Relaxed structures from a DFT study of vanadium on Mo's site in free-standing monolayer 2H-MoSe2

They can include metastable forms and reference structures, such as a clean host or a free molecule. Learned potentials proposed many of the starting structures, and made any amorphous part.

A slab (Mo35Se72V, charge +2, net moment 1 μB), relaxed in HSE06:
108
Lattice="19.6876 0 0 -9.8438 17.05 0 0 0 19" pbc="T T F"
Se 3.291 1.899 7.833
Se 6.568 1.898 7.849
Se 9.846 1.894 7.845
Se 13.123 1.896 7.849
Se 4.928 4.738 7.849
Se 8.205 4.737 7.847
Se 11.485 4.738 7.849
Se 14.766 4.737 7.843
Se -1.642 4.755 7.833
Se 0.004 7.579 7.848
Se 3.281 7.578 7.846
Se 6.564 7.579 7.845
Se 9.847 7.577 7.848
Se 13.123 7.576 7.845
Se -1.642 10.418 7.846
Se 1.639 10.42 7.846
Se 4.922 10.412 7.847
Se 8.204 10.417 7.849
Se 11.485 10.419 7.844
Se -6.546 13.25 7.833
Se 6.54 13.246 7.829
Se -3.277 13.263 7.848
Se 0 13.259 7.846
Se -1.639 16.102 7.845
Se 1.636 16.105 7.848
Se 4.898 16.09 7.829
Se 0.002 1.884 7.878
Se 16.411 1.892 7.856
Se 1.647 4.739 7.851
Se -3.282 7.579 7.851
Se -4.92 10.417 7.851
Se 3.275 13.257 7.852
Se 9.845 13.267 7.857
Se -8.21 16.11 7.878
Se -4.916 16.105 7.851
Se 8.203 16.102 7.899
V 0.03 0.018 9.5
Mo 3.295 0.025 9.5
Mo 6.571 0.002 9.501
Mo 9.841 0.002 9.501
Mo 1.669 2.839 9.5
Mo 4.919 2.839 9.501
Mo 8.211 2.842 9.501
Mo 11.482 2.842 9.501
Mo 14.765 2.848 9.5
Mo -1.632 2.89 9.5
Mo -0.007 5.682 9.5
Mo 3.288 5.689 9.501
Mo 6.567 5.689 9.501
Mo 9.844 5.683 9.501
Mo 13.131 5.684 9.5
Mo 16.405 5.677 9.5
Mo -1.636 8.526 9.501
Mo 1.644 8.528 9.501
Mo 4.923 8.52 9.501
Mo 8.203 8.522 9.5
Mo 11.487 8.529 9.5
Mo 14.76 8.521 9.501
Mo -3.278 11.369 9.501
Mo -0.002 11.364 9.501
Mo 3.282 11.359 9.5
Mo 6.559 11.37 9.5
Mo 9.849 11.362 9.5
Mo 13.121 11.368 9.5
Mo -8.156 14.191 9.5
Mo -4.926 14.202 9.5
Mo -1.636 14.209 9.501
Mo 1.634 14.212 9.5
Mo 4.924 14.209 9.5
Mo 8.154 14.165 9.5
Mo 3.284 17.045 9.5
Mo 6.5 17.03 9.5
Se 0.002 1.884 11.123
Se 16.411 1.892 11.144
Se -3.282 7.579 11.15
Se -4.921 10.417 11.15
Se 3.275 13.257 11.148
Se 9.845 13.267 11.143
Se -8.21 16.109 11.122
Se 8.203 16.103 11.101
Se 3.291 1.899 11.168
Se 6.568 1.898 11.152
Se 9.846 1.894 11.156
Se 13.123 1.896 11.151
Se 1.647 4.739 11.15
Se 4.928 4.738 11.152
Se 8.205 4.737 11.154
Se 11.486 4.738 11.152
Se 14.766 4.737 11.157
Se -1.642 4.755 11.167
Se 0.004 7.579 11.153
Se 3.282 7.579 11.156
Se 6.565 7.579 11.156
Se 9.847 7.577 11.153
Se 13.123 7.577 11.156
Se -1.642 10.418 11.155
Se 1.64 10.42 11.155
Se 4.922 10.413 11.153
Se 8.204 10.417 11.151
Se 11.485 10.419 11.157
Se -6.546 13.25 11.167
Se 6.541 13.246 11.171
Se -3.277 13.263 11.153
Se 0 13.259 11.155
Se -4.916 16.105 11.15
Se -1.639 16.102 11.156
Se 1.636 16.106 11.153
Se 4.898 16.09 11.171

A slab (Mo35Se72V, charge -1), relaxed in r2SCAN+rVV10:
108
Lattice="19.822 0 0 -9.911 17.1663 0 0 0 19" pbc="T T F"
Se 3.301 1.906 7.842
Se 6.605 1.904 7.845
Se 9.911 1.905 7.844
Se 13.217 1.904 7.845
Se 16.521 1.906 7.843
Se -1.648 4.765 7.841
Se 1.648 4.765 7.841
Se 4.952 4.768 7.845
Se 8.258 4.767 7.845
Se 11.565 4.767 7.845
Se 14.87 4.767 7.845
Se -3.301 7.629 7.844
Se 0 7.629 7.844
Se 3.302 7.629 7.843
Se 6.606 7.63 7.844
Se 9.911 7.631 7.845
Se 13.217 7.63 7.844
Se -4.954 10.492 7.843
Se -1.651 10.49 7.843
Se 1.651 10.49 7.843
Se 4.954 10.492 7.843
Se 8.258 10.493 7.845
Se 11.565 10.493 7.845
Se -6.608 13.356 7.84
Se -3.304 13.351 7.844
Se 0 13.35 7.843
Se 3.304 13.351 7.844
Se 6.608 13.356 7.84
Se 9.911 13.354 7.842
Se -4.96 16.211 7.84
Se -1.653 16.21 7.843
Se 1.653 16.21 7.844
Se 4.96 16.211 7.84
Se 0 1.867 7.874
Se -8.294 16.232 7.875
Se 8.294 16.232 7.875
V 0 0 9.5
Mo 3.312 0.003 9.5
Mo 16.509 0.003 9.5
Mo 1.659 2.866 9.5
Mo 4.955 2.86 9.5
Mo 8.259 2.858 9.5
Mo 11.563 2.858 9.5
Mo 14.867 2.86 9.5
Mo 18.163 2.866 9.5
Mo -3.298 5.723 9.5
Mo 0 5.722 9.5
Mo 3.299 5.723 9.5
Mo 6.605 5.722 9.5
Mo 9.911 5.722 9.5
Mo 13.217 5.722 9.5
Mo -4.953 8.584 9.5
Mo -1.651 8.584 9.5
Mo 1.651 8.584 9.5
Mo 4.953 8.584 9.5
Mo 8.258 8.584 9.5
Mo 11.565 8.584 9.5
Mo -6.603 11.448 9.5
Mo -3.302 11.444 9.5
Mo 0 11.444 9.5
Mo 3.302 11.443 9.5
Mo 6.603 11.447 9.5
Mo 9.911 11.445 9.5
Mo -4.955 14.305 9.5
Mo -1.651 14.303 9.5
Mo 1.651 14.303 9.5
Mo 4.956 14.305 9.5
Mo 8.258 14.295 9.5
Mo 11.564 14.295 9.5
Mo -3.305 17.16 9.5
Mo 0 17.163 9.5
Mo 3.305 17.16 9.5
Se 0 1.867 11.125
Se -8.294 16.232 11.125
Se 8.294 16.232 11.125
Se 3.301 1.906 11.157
Se 6.605 1.904 11.155
Se 9.911 1.905 11.156
Se 13.217 1.904 11.156
Se 16.521 1.905 11.158
Se -1.648 4.765 11.16
Se 1.648 4.765 11.159
Se 4.952 4.768 11.155
Se 8.258 4.767 11.155
Se 11.564 4.767 11.155
Se 14.871 4.768 11.156
Se -3.301 7.629 11.157
Se 0 7.629 11.156
Se 3.302 7.629 11.157
Se 6.606 7.63 11.156
Se 9.911 7.631 11.155
Se 13.217 7.63 11.156
Se -4.954 10.492 11.157
Se -1.651 10.49 11.157
Se 1.651 10.49 11.157
Se 4.955 10.492 11.157
Se 8.258 10.494 11.155
Se 11.565 10.494 11.155
Se -6.608 13.356 11.159
Se -3.304 13.351 11.156
Se 0 13.35 11.157
Se 3.304 13.351 11.156
Se 6.609 13.356 11.159
Se 9.911 13.354 11.158
Se -4.96 16.211 11.16
Se -1.653 16.21 11.157
Se 1.653 16.21 11.157
Se 4.961 16.21 11.16

A slab (Mo35Se72V, charge -1), relaxed in HSE06:
108
Lattice="19.6876 0 0 -9.8438 17.05 0 0 0 19" pbc="T T F"
Se 13.126 1.892 7.85
Se 16.408 1.894 7.846
Se -1.637 4.733 7.847
Se 1.637 4.731 7.849
Se 6.565 13.266 7.846
Se 9.845 13.262 7.849
Se 1.641 16.101 7.85
Se 4.928 16.102 7.845
Se 0.001 1.852 7.882
Se 3.282 1.893 7.851
Se 6.561 1.891 7.855
Se 9.843 1.893 7.852
Se 4.918 4.735 7.854
Se 8.201 4.735 7.854
Se 11.485 4.736 7.852
Se 14.768 4.737 7.851
Se -3.28 7.579 7.851
Se 0 7.577 7.852
Se 3.279 7.576 7.852
Se 6.56 7.578 7.853
Se 9.843 7.579 7.854
Se 13.126 7.58 7.852
Se -4.922 10.422 7.853
Se -1.641 10.42 7.852
Se 1.64 10.419 7.851
Se 4.921 10.42 7.851
Se 8.201 10.422 7.853
Se 11.486 10.423 7.854
Se -6.564 13.266 7.85
Se -3.282 13.261 7.854
Se 0 13.26 7.851
Se 3.282 13.261 7.85
Se -8.237 16.123 7.884
Se -4.926 16.101 7.85
Se -1.642 16.101 7.853
Se 8.242 16.124 7.882
V 0.001 0 9.498
Mo 3.292 0.005 9.503
Mo 16.398 0.005 9.496
Mo 1.65 2.845 9.501
Mo 4.923 2.841 9.503
Mo 8.204 2.84 9.502
Mo 11.485 2.84 9.5
Mo 14.766 2.842 9.497
Mo 18.038 2.847 9.498
Mo -3.277 5.685 9.499
Mo -0.001 5.682 9.5
Mo 3.276 5.683 9.502
Mo 6.56 5.684 9.503
Mo 9.843 5.683 9.502
Mo 13.126 5.684 9.5
Mo -4.92 8.526 9.501
Mo -1.64 8.526 9.501
Mo 1.64 8.526 9.501
Mo 4.919 8.526 9.501
Mo 8.201 8.526 9.502
Mo 11.485 8.526 9.502
Mo -6.56 11.37 9.503
Mo -3.28 11.366 9.502
Mo 0 11.366 9.501
Mo 3.28 11.366 9.5
Mo 6.558 11.37 9.5
Mo 9.843 11.367 9.501
Mo -4.922 14.208 9.503
Mo -1.639 14.207 9.502
Mo 1.64 14.207 9.499
Mo 4.923 14.209 9.497
Mo 8.205 14.198 9.498
Mo 11.484 14.197 9.501
Mo -3.282 17.045 9.503
Mo 0 17.048 9.5
Mo 3.283 17.045 9.497
Se -0.001 1.851 11.115
Se 9.845 1.892 11.15
Se 13.128 1.891 11.146
Se 16.407 1.894 11.147
Se 11.486 4.735 11.149
Se 14.769 4.735 11.147
Se -3.28 7.577 11.15
Se -0.001 7.576 11.149
Se 1.641 10.419 11.15
Se 4.921 10.422 11.149
Se 8.2 10.423 11.149
Se 11.485 10.423 11.15
Se 3.283 13.262 11.147
Se 6.564 13.268 11.15
Se -8.24 16.124 11.118
Se 1.643 16.101 11.148
Se 4.928 16.102 11.149
Se 8.241 16.125 11.113
Se 3.28 1.893 11.153
Se 6.562 1.891 11.151
Se -1.638 4.731 11.151
Se 1.635 4.731 11.153
Se 4.918 4.736 11.151
Se 8.202 4.735 11.15
Se 3.279 7.577 11.15
Se 6.56 7.579 11.151
Se 9.843 7.579 11.15
Se 13.126 7.578 11.15
Se -4.922 10.421 11.151
Se -1.64 10.419 11.151
Se -6.565 13.266 11.155
Se -3.281 13.261 11.151
Se 0.002 13.26 11.15
Se 9.843 13.263 11.151
Se -4.927 16.102 11.155
Se -1.64 16.101 11.151

A slab (Mo35Se72V, charge -2, net moment 1 μB), relaxed in r2SCAN+rVV10:
108
Lattice="19.822 0 0 -9.911 17.1663 0 0 0 19" pbc="T T F"
Se 3.3 1.905 7.845
Se 6.605 1.903 7.847
Se 9.911 1.905 7.846
Se 13.217 1.903 7.847
Se 16.522 1.905 7.845
Se -1.649 4.765 7.842
Se 1.648 4.765 7.842
Se 4.951 4.768 7.847
Se 8.256 4.766 7.847
Se 11.565 4.767 7.847
Se 14.87 4.768 7.847
Se -3.301 7.628 7.846
Se 0 7.629 7.846
Se 3.301 7.628 7.846
Se 6.606 7.63 7.846
Se 9.911 7.631 7.847
Se 13.216 7.63 7.846
Se -4.955 10.492 7.846
Se -1.652 10.49 7.845
Se 1.651 10.49 7.845
Se 4.954 10.492 7.846
Se 8.257 10.493 7.847
Se 11.564 10.494 7.847
Se -6.609 13.355 7.842
Se -3.304 13.351 7.846
Se 0 13.351 7.845
Se 3.304 13.351 7.846
Se 6.608 13.355 7.842
Se 9.911 13.355 7.845
Se -4.96 16.211 7.842
Se -1.654 16.21 7.846
Se 1.653 16.21 7.846
Se 4.959 16.211 7.842
Se 0 1.87 7.876
Se -8.292 16.231 7.876
Se 8.292 16.231 7.876
V 0 0 9.5
Mo 3.314 0.002 9.5
Mo 16.508 0.002 9.5
Mo 1.659 2.868 9.5
Mo 4.953 2.859 9.5
Mo 8.258 2.857 9.5
Mo 11.563 2.857 9.5
Mo 14.868 2.859 9.5
Mo 18.162 2.868 9.5
Mo -3.299 5.722 9.5
Mo 0 5.721 9.5
Mo 3.298 5.722 9.5
Mo 6.604 5.722 9.5
Mo 9.91 5.721 9.5
Mo 13.217 5.722 9.5
Mo -4.954 8.584 9.5
Mo -1.651 8.584 9.5
Mo 1.65 8.584 9.5
Mo 4.953 8.584 9.5
Mo 8.257 8.585 9.5
Mo 11.565 8.585 9.5
Mo -6.604 11.448 9.5
Mo -3.302 11.444 9.5
Mo 0 11.444 9.5
Mo 3.302 11.444 9.5
Mo 6.603 11.448 9.5
Mo 9.911 11.446 9.5
Mo -4.956 14.305 9.5
Mo -1.652 14.303 9.5
Mo 1.651 14.303 9.5
Mo 4.956 14.305 9.5
Mo 8.256 14.294 9.5
Mo 11.565 14.294 9.5
Mo -3.306 17.16 9.5
Mo 0 17.163 9.5
Mo 3.305 17.16 9.5
Se 0 1.87 11.124
Se -8.291 16.23 11.124
Se 8.291 16.231 11.124
Se 3.3 1.905 11.156
Se 6.605 1.903 11.153
Se 9.911 1.905 11.154
Se 13.217 1.903 11.153
Se 16.522 1.905 11.155
Se -1.649 4.765 11.158
Se 1.648 4.765 11.158
Se 4.951 4.768 11.153
Se 8.256 4.766 11.153
Se 11.565 4.766 11.153
Se 14.87 4.768 11.153
Se -3.301 7.628 11.154
Se 0 7.629 11.154
Se 3.301 7.628 11.154
Se 6.606 7.63 11.154
Se 9.911 7.632 11.153
Se 13.216 7.63 11.154
Se -4.955 10.492 11.154
Se -1.652 10.49 11.155
Se 1.651 10.49 11.155
Se 4.954 10.492 11.154
Se 8.257 10.494 11.153
Se 11.564 10.493 11.153
Se -6.609 13.355 11.158
Se -3.304 13.351 11.154
Se 0 13.351 11.155
Se 3.304 13.351 11.154
Se 6.608 13.355 11.158
Se 9.911 13.355 11.156
Se -4.96 16.21 11.158
Se -1.654 16.21 11.154
Se 1.653 16.21 11.154
Se 4.959 16.211 11.158

A slab (Mo35Se72V, charge -2, net moment 3 μB), relaxed in r2SCAN+rVV10:
108
Lattice="19.822 0 0 -9.911 17.1663 0 0 0 19" pbc="T T F"
Se 3.302 1.9 7.846
Se 6.609 1.903 7.847
Se 9.915 1.903 7.845
Se 13.228 1.895 7.847
Se 1.647 4.772 7.845
Se 4.951 4.766 7.849
Se 8.262 4.766 7.846
Se 11.574 4.762 7.849
Se 14.884 4.763 7.847
Se -1.644 4.854 7.783
Se -3.304 7.649 7.845
Se 3.304 7.632 7.843
Se 6.609 7.629 7.846
Se 9.915 7.628 7.846
Se 13.221 7.628 7.845
Se 0.007 7.651 7.844
Se -4.949 10.494 7.84
Se -1.65 10.498 7.84
Se 1.648 10.493 7.839
Se 4.953 10.489 7.843
Se 8.259 10.495 7.848
Se 11.568 10.491 7.846
Se -6.594 13.343 7.842
Se -3.298 13.349 7.842
Se -0.005 13.347 7.84
Se 3.289 13.335 7.844
Se 6.602 13.354 7.844
Se 9.917 13.356 7.844
Se -8.225 16.193 7.825
Se -4.941 16.206 7.842
Se -1.652 16.206 7.841
Se 1.635 16.203 7.845
Se 4.885 16.164 7.783
Se -0.021 1.876 7.911
Se 16.569 1.878 7.895
Se 8.276 16.247 7.911
Mo 11.57 2.85 9.5
Mo 1.674 2.876 9.501
Mo 4.957 2.855 9.501
Mo 8.263 2.858 9.501
Mo 14.87 2.859 9.5
Mo -1.636 3.058 9.5
Mo -3.285 5.745 9.5
Mo 3.298 5.731 9.501
Mo 6.609 5.721 9.501
Mo 9.916 5.719 9.5
Mo 13.229 5.721 9.5
Mo -0.009 5.75 9.5
Mo -4.954 8.595 9.5
Mo -1.648 8.601 9.5
Mo 1.657 8.597 9.5
Mo 4.955 8.583 9.5
Mo 8.261 8.583 9.5
Mo 11.568 8.581 9.5
Mo -6.593 11.439 9.5
Mo -3.299 11.445 9.5
Mo -0.001 11.445 9.5
Mo 3.294 11.433 9.5
Mo 6.597 11.445 9.5
Mo 9.917 11.445 9.5
Mo -8.236 14.286 9.5
Mo -4.942 14.298 9.501
Mo -1.65 14.301 9.501
Mo 1.638 14.294 9.5
Mo 4.927 14.299 9.5
Mo 8.258 14.279 9.5
V -9.76 17.079 9.5
Mo 3.293 17.139 9.5
Mo 6.445 17.055 9.5
Mo -6.579 17.155 9.501
Mo -3.292 17.157 9.501
Mo -0.01 17.159 9.5
Se -0.022 1.876 11.09
Se 16.569 1.878 11.105
Se 8.275 16.247 11.089
Se 3.301 1.9 11.156
Se 6.609 1.903 11.155
Se 9.915 1.903 11.156
Se 13.228 1.895 11.153
Se 1.647 4.773 11.156
Se 4.951 4.766 11.153
Se 8.262 4.766 11.155
Se 11.574 4.762 11.151
Se 14.884 4.763 11.153
Se -1.645 4.854 11.217
Se -3.304 7.649 11.155
Se 3.304 7.633 11.158
Se 6.609 7.629 11.155
Se 9.915 7.628 11.155
Se 13.221 7.628 11.155
Se 0.007 7.651 11.156
Se -4.95 10.494 11.16
Se -1.65 10.498 11.16
Se 1.648 10.493 11.161
Se 4.953 10.489 11.157
Se 8.259 10.495 11.151
Se 11.568 10.491 11.154
Se -6.594 13.342 11.159
Se -3.298 13.348 11.159
Se -0.005 13.347 11.16
Se 3.289 13.335 11.156
Se 6.602 13.354 11.155
Se 9.916 13.356 11.156
Se -8.225 16.192 11.177
Se -4.941 16.205 11.159
Se -1.652 16.206 11.161
Se 1.635 16.203 11.155
Se 4.886 16.164 11.217

A slab (Mo35Se72V, charge +1, net moment 2 μB), relaxed in rev-vdW-DF2:
108
Lattice="19.8217 0 0 -9.9108 17.1661 0 0 0 19" pbc="T T F"
Se 3.305 1.908 7.824
Se 6.608 1.907 7.826
Se 9.911 1.907 7.825
Se 13.214 1.907 7.826
Se 16.517 1.908 7.824
Se -1.65 4.767 7.821
Se 1.65 4.767 7.821
Se 4.956 4.77 7.826
Se 8.259 4.768 7.826
Se 11.563 4.768 7.826
Se 14.866 4.77 7.826
Se -3.303 7.629 7.826
Se 0 7.628 7.827
Se 3.303 7.629 7.826
Se 6.607 7.63 7.825
Se 9.911 7.629 7.826
Se 13.215 7.63 7.825
Se -4.956 10.491 7.825
Se -1.651 10.49 7.825
Se 1.652 10.49 7.825
Se 4.956 10.491 7.826
Se 8.258 10.49 7.826
Se 11.563 10.49 7.826
Se -6.607 13.353 7.82
Se -3.305 13.352 7.827
Se 0 13.351 7.825
Se 3.306 13.352 7.827
Se 6.608 13.353 7.82
Se 9.911 13.351 7.824
Se -4.957 16.212 7.82
Se -1.652 16.212 7.826
Se 1.653 16.212 7.826
Se 4.958 16.212 7.821
Se 0 1.87 7.856
Se -8.291 16.231 7.856
Se 8.291 16.231 7.856
V 0 -0.001 9.5
Mo 3.316 0.003 9.5
Mo 6.605 -0.002 9.5
Mo 9.911 0 9.5
Mo 13.217 -0.001 9.5
Mo 16.507 0.004 9.5
Mo 1.66 2.869 9.5
Mo 4.956 2.862 9.5
Mo 8.261 2.86 9.5
Mo 11.562 2.86 9.5
Mo 14.866 2.862 9.5
Mo 18.162 2.869 9.5
Mo -3.301 5.721 9.5
Mo 0 5.717 9.5
Mo 3.301 5.72 9.5
Mo 6.607 5.724 9.5
Mo 9.911 5.722 9.5
Mo 13.215 5.724 9.5
Mo -4.955 8.583 9.5
Mo -1.652 8.583 9.5
Mo 1.652 8.583 9.5
Mo 4.956 8.583 9.5
Mo 8.258 8.583 9.5
Mo 11.564 8.582 9.5
Mo -6.607 11.448 9.5
Mo -3.303 11.443 9.5
Mo 0 11.444 9.5
Mo 3.304 11.444 9.5
Mo 6.608 11.447 9.5
Mo 9.911 11.443 9.5
Mo -4.96 14.308 9.5
Mo -1.651 14.305 9.5
Mo 1.652 14.305 9.5
Mo 4.96 14.307 9.5
Mo 8.255 14.294 9.5
Mo 11.567 14.293 9.5
Se 0 1.87 11.144
Se -8.291 16.231 11.144
Se 8.292 16.231 11.145
Se 3.305 1.908 11.176
Se 6.608 1.907 11.174
Se 9.911 1.907 11.175
Se 13.214 1.907 11.174
Se 16.517 1.908 11.177
Se -1.65 4.767 11.179
Se 1.65 4.767 11.179
Se 4.956 4.77 11.174
Se 8.259 4.768 11.174
Se 11.563 4.768 11.174
Se 14.866 4.77 11.174
Se -3.303 7.629 11.174
Se 0 7.628 11.173
Se 3.303 7.629 11.174
Se 6.607 7.63 11.175
Se 9.911 7.629 11.174
Se 13.215 7.63 11.175
Se -4.956 10.491 11.174
Se -1.652 10.49 11.174
Se 1.652 10.49 11.175
Se 4.956 10.491 11.174
Se 8.258 10.49 11.174
Se 11.564 10.49 11.174
Se -6.607 13.353 11.18
Se -3.305 13.352 11.172
Se 0 13.351 11.175
Se 3.305 13.352 11.173
Se 6.608 13.353 11.18
Se 9.911 13.351 11.176
Se -4.957 16.212 11.179
Se -1.652 16.212 11.174
Se 1.653 16.212 11.174
Se 4.957 16.212 11.179

A slab (Mo35Se72V, net moment 1 μB), relaxed in rev-vdW-DF2:
108
Lattice="19.8217 0 0 -9.9108 17.1661 0 0 0 19" pbc="T T F"
Se 3.306 1.91 7.821
Se 6.61 1.905 7.826
Se 9.911 1.906 7.827
Se 13.217 1.906 7.827
Se 16.525 1.903 7.834
Se -1.648 4.773 7.815
Se 1.651 4.765 7.824
Se 4.954 4.768 7.83
Se 8.259 4.769 7.827
Se 11.565 4.767 7.828
Se 14.868 4.767 7.827
Se -3.302 7.628 7.828
Se 0 7.628 7.829
Se 3.303 7.631 7.825
Se 6.607 7.63 7.827
Se 9.911 7.629 7.827
Se 13.216 7.63 7.826
Se -4.956 10.492 7.827
Se -1.652 10.492 7.826
Se 1.652 10.49 7.827
Se 4.954 10.49 7.825
Se 8.258 10.492 7.83
Se 11.565 10.489 7.826
Se 9.91 13.347 7.822
Se -6.613 13.358 7.828
Se -3.304 13.352 7.826
Se -0.001 13.351 7.826
Se 3.305 13.352 7.829
Se 6.61 13.354 7.825
Se -8.292 16.231 7.847
Se -4.964 16.214 7.828
Se -1.653 16.212 7.827
Se 1.654 16.212 7.829
Se 4.954 16.207 7.816
Se 0 1.868 7.862
Se 8.293 16.232 7.863
Mo 3.298 0.01 9.5
Mo 6.606 0 9.5
Mo 9.911 -0.001 9.5
Mo -1.652 2.888 9.5
Mo 1.669 2.864 9.5
Mo 4.959 2.856 9.5
Mo 8.26 2.861 9.5
Mo 11.563 2.857 9.5
Mo 14.867 2.86 9.5
Mo -3.298 5.717 9.5
Mo -0.003 5.716 9.5
Mo 3.299 5.727 9.5
Mo 6.608 5.722 9.5
Mo 9.912 5.721 9.5
Mo 13.218 5.724 9.5
Mo -4.954 8.583 9.499
Mo -1.651 8.586 9.499
Mo 1.653 8.583 9.5
Mo 4.954 8.584 9.5
Mo 8.259 8.582 9.5
Mo 11.563 8.582 9.5
Mo -6.608 11.445 9.5
Mo -3.304 11.445 9.499
Mo 0 11.444 9.499
Mo 3.305 11.444 9.5
Mo 6.601 11.445 9.5
Mo 9.917 11.443 9.5
Mo -4.954 14.304 9.5
Mo -1.653 14.305 9.5
Mo 1.65 14.303 9.5
Mo 4.959 14.31 9.5
Mo 8.266 14.289 9.5
Mo 11.551 14.305 9.5
V -9.891 17.155 9.5
Mo 3.311 17.164 9.5
Mo 6.584 17.153 9.501
Se 0 1.869 11.138
Se 8.293 16.232 11.138
Se 3.306 1.91 11.178
Se 6.61 1.905 11.174
Se 9.91 1.906 11.173
Se 13.216 1.906 11.173
Se 16.526 1.904 11.167
Se -1.648 4.773 11.184
Se 1.651 4.765 11.175
Se 4.954 4.768 11.17
Se 8.259 4.769 11.172
Se 11.565 4.767 11.171
Se 14.868 4.767 11.172
Se -3.302 7.628 11.171
Se 0 7.628 11.17
Se 3.303 7.631 11.174
Se 6.607 7.629 11.172
Se 9.911 7.629 11.172
Se 13.216 7.63 11.173
Se -4.956 10.492 11.172
Se -1.652 10.492 11.173
Se 1.652 10.49 11.172
Se 4.954 10.49 11.174
Se 8.258 10.492 11.17
Se 11.566 10.489 11.174
Se 9.91 13.347 11.179
Se -6.613 13.358 11.171
Se -3.304 13.352 11.173
Se -0.001 13.351 11.173
Se 3.305 13.352 11.171
Se 6.61 13.354 11.175
Se -8.291 16.231 11.153
Se -4.964 16.214 11.171
Se -1.653 16.212 11.172
Se 1.654 16.211 11.171
Se 4.953 16.207 11.185

A slab (Mo35Se72V, charge -1), relaxed in rev-vdW-DF2:
108
Lattice="19.8217 0 0 -9.9108 17.1661 0 0 0 19" pbc="T T F"
Se 3.301 1.906 7.827
Se 6.605 1.904 7.829
Se 9.911 1.905 7.829
Se 13.217 1.904 7.83
Se 16.52 1.906 7.827
Se -1.648 4.765 7.825
Se 1.648 4.765 7.825
Se 4.952 4.768 7.829
Se 8.258 4.767 7.829
Se 11.564 4.767 7.83
Se 14.87 4.768 7.83
Se -3.301 7.629 7.828
Se 0 7.629 7.829
Se 3.301 7.629 7.828
Se 6.605 7.63 7.829
Se 9.911 7.631 7.829
Se 13.216 7.63 7.829
Se -4.954 10.492 7.828
Se -1.651 10.491 7.828
Se 1.651 10.491 7.828
Se 4.954 10.492 7.828
Se 8.257 10.494 7.829
Se 11.564 10.494 7.829
Se -6.608 13.356 7.825
Se -3.304 13.351 7.829
Se 0 13.351 7.828
Se 3.304 13.352 7.829
Se 6.608 13.356 7.825
Se 9.911 13.354 7.827
Se -4.96 16.211 7.825
Se -1.653 16.21 7.828
Se 1.653 16.21 7.828
Se 4.96 16.211 7.825
Se 0 1.867 7.859
Se -8.294 16.233 7.859
Se 8.293 16.233 7.859
V -0.001 0 9.5
Mo 3.312 0.004 9.5
Mo 16.509 0.003 9.5
Mo 1.659 2.867 9.5
Mo 4.954 2.861 9.5
Mo 8.259 2.859 9.5
Mo 11.563 2.859 9.5
Mo 14.867 2.861 9.5
Mo 18.162 2.867 9.5
Mo -3.298 5.723 9.5
Mo 0 5.722 9.5
Mo 3.298 5.724 9.5
Mo 6.605 5.723 9.5
Mo 9.911 5.722 9.5
Mo 13.217 5.723 9.5
Mo -4.953 8.585 9.5
Mo -1.651 8.585 9.5
Mo 1.651 8.585 9.5
Mo 4.953 8.585 9.5
Mo 8.258 8.584 9.5
Mo 11.564 8.584 9.5
Mo -6.603 11.448 9.5
Mo -3.302 11.444 9.5
Mo 0 11.444 9.5
Mo 3.302 11.444 9.5
Mo 6.603 11.448 9.5
Mo 9.911 11.445 9.5
Mo -4.956 14.305 9.5
Mo -1.651 14.303 9.5
Mo 1.651 14.303 9.5
Mo 4.955 14.305 9.5
Mo 8.258 14.296 9.5
Mo 11.564 14.296 9.5
Mo -3.305 17.161 9.5
Mo 0 17.163 9.5
Mo 3.305 17.161 9.5
Se 0 1.867 11.141
Se -8.294 16.232 11.14
Se 8.294 16.232 11.141
Se 3.301 1.906 11.173
Se 6.605 1.904 11.171
Se 9.911 1.905 11.172
Se 13.217 1.904 11.171
Se 16.52 1.906 11.173
Se -1.648 4.765 11.175
Se 1.648 4.765 11.175
Se 4.952 4.768 11.171
Se 8.258 4.768 11.171
Se 11.564 4.767 11.171
Se 14.87 4.768 11.171
Se -3.301 7.629 11.172
Se 0 7.629 11.171
Se 3.301 7.629 11.172
Se 6.605 7.63 11.171
Se 9.911 7.631 11.171
Se 13.216 7.63 11.171
Se -4.954 10.492 11.172
Se -1.651 10.491 11.172
Se 1.651 10.491 11.172
Se 4.954 10.492 11.172
Se 8.258 10.494 11.17
Se 11.564 10.494 11.17
Se -6.608 13.356 11.175
Se -3.304 13.352 11.171
Se 0 13.35 11.173
Se 3.304 13.351 11.171
Se 6.608 13.356 11.175
Se 9.911 13.354 11.173
Se -4.961 16.211 11.175
Se -1.653 16.21 11.172
Se 1.653 16.21 11.172
Se 4.96 16.211 11.175
